Relaxed crystal structures

Gd2Mo4O15 (P-1), relaxed in r2SCAN+U:
{"group": "P-1", "cell": {"a": 9.337, "b": 10.929, "c": 11.476, "alpha": 104.45, "beta": 109.2, "gamma": 109.01}, "sites": [["Gd", "2i", 0.2139, 0.556, 0.5894], ["Gd", "2i", 0.2354, 0.7239, 0.1754], ["Gd", "2i", 0.3354, 0.1598, 0.798], ["Mo", "2i", 0.0664, 0.3687, 0.2023], ["Mo", "2i", 0.0861, 0.8117, 0.4472], ["Mo", "2i", 0.0887, 0.0318, 0.1816], ["Mo", "2i", 0.267, 0.4826, 0.9188], ["Mo", "2i", 0.4153, 0.2772, 0.5186], ["Mo", "2i", 0.4773, 0.0652, 0.1339], ["O", "1a", 0, 0, 0], ["O", "2i", 0.03, 0.435, 0.342], ["O", "2i", 0.0341, 0.6597, 0.4882], ["O", "2i", 0.053, 0.4207, 0.8862], ["O", "2i", 0.0954, 0.0047, 0.8013], ["O", "2i", 0.1034, 0.1997, 0.6664], ["O", "2i", 0.1082, 0.878, 0.1669], ["O", "2i", 0.1201, 0.7133, 0.949], ["O", "2i", 0.1484, 0.2451, 0.225], ["O", "2i", 0.189, 0.9659, 0.5936], ["O", "2i", 0.2197, 0.51, 0.1983], ["O", "2i", 0.2278, 0.8079, 0.3775], ["O", "2i", 0.2455, 0.1177, 0.3806], ["O", "2i", 0.2902, 0.5174, 0.7825], ["O", "2i", 0.3256, 0.1097, 0.1648], ["O", "2i", 0.3349, 0.3549, 0.9449], ["O", "2i", 0.332, 0.7861, 0.7521], ["O", "2i", 0.3403, 0.4033, 0.5469], ["O", "2i", 0.3836, 0.645, 0.0654], ["O", "2i", 0.4166, 0.0598, 0.9602], ["O", "2i", 0.4156, 0.6648, 0.5213], ["O", "2i", 0.4541, 0.9271, 0.1988], ["O", "2i", 0.4736, 0.2356, 0.6619]]}

Y2Mo4O15 (P-1), no spin, relaxed in r2SCAN+U:
{"group": "P-1", "cell": {"a": 9.238, "b": 10.846, "c": 11.401, "alpha": 104.53, "beta": 108.95, "gamma": 109.08}, "sites": [["Y", "2i", 0.2122, 0.5556, 0.5885], ["Y", "2i", 0.2368, 0.725, 0.1759], ["Y", "2i", 0.3373, 0.1609, 0.7975], ["Mo", "2i", 0.0659, 0.3696, 0.2015], ["Mo", "2i", 0.0864, 0.812, 0.4475], ["Mo", "2i", 0.0871, 0.0304, 0.1819], ["Mo", "2i", 0.2666, 0.4832, 0.9176], ["Mo", "2i", 0.4153, 0.278, 0.519], ["Mo", "2i", 0.4806, 0.0655, 0.1355], ["O", "1a", 0, 0, 0], ["O", "2i", 0.0296, 0.4366, 0.3424], ["O", "2i", 0.0334, 0.6589, 0.4888], ["O", "2i", 0.0502, 0.4195, 0.8843], ["O", "2i", 0.1003, 0.0078, 0.8026], ["O", "2i", 0.1053, 0.1995, 0.6656], ["O", "2i", 0.1077, 0.8758, 0.1667], ["O", "2i", 0.1219, 0.7139, 0.9508], ["O", "2i", 0.1486, 0.2455, 0.2257], ["O", "2i", 0.191, 0.9672, 0.5949], ["O", "2i", 0.2211, 0.5119, 0.1973], ["O", "2i", 0.229, 0.8073, 0.3764], ["O", "2i", 0.2434, 0.1165, 0.3817], ["O", "2i", 0.2904, 0.5194, 0.781], ["O", "2i", 0.3259, 0.1094, 0.1649], ["O", "2i", 0.3348, 0.354, 0.9426], ["O", "2i", 0.3279, 0.7844, 0.749], ["O", "2i", 0.3394, 0.4051, 0.5466], ["O", "2i", 0.383, 0.6465, 0.0656], ["O", "2i", 0.4218, 0.064, 0.9613], ["O", "2i", 0.4142, 0.6651, 0.5223], ["O", "2i", 0.4557, 0.9274, 0.2027], ["O", "2i", 0.4737, 0.2371, 0.6635]]}
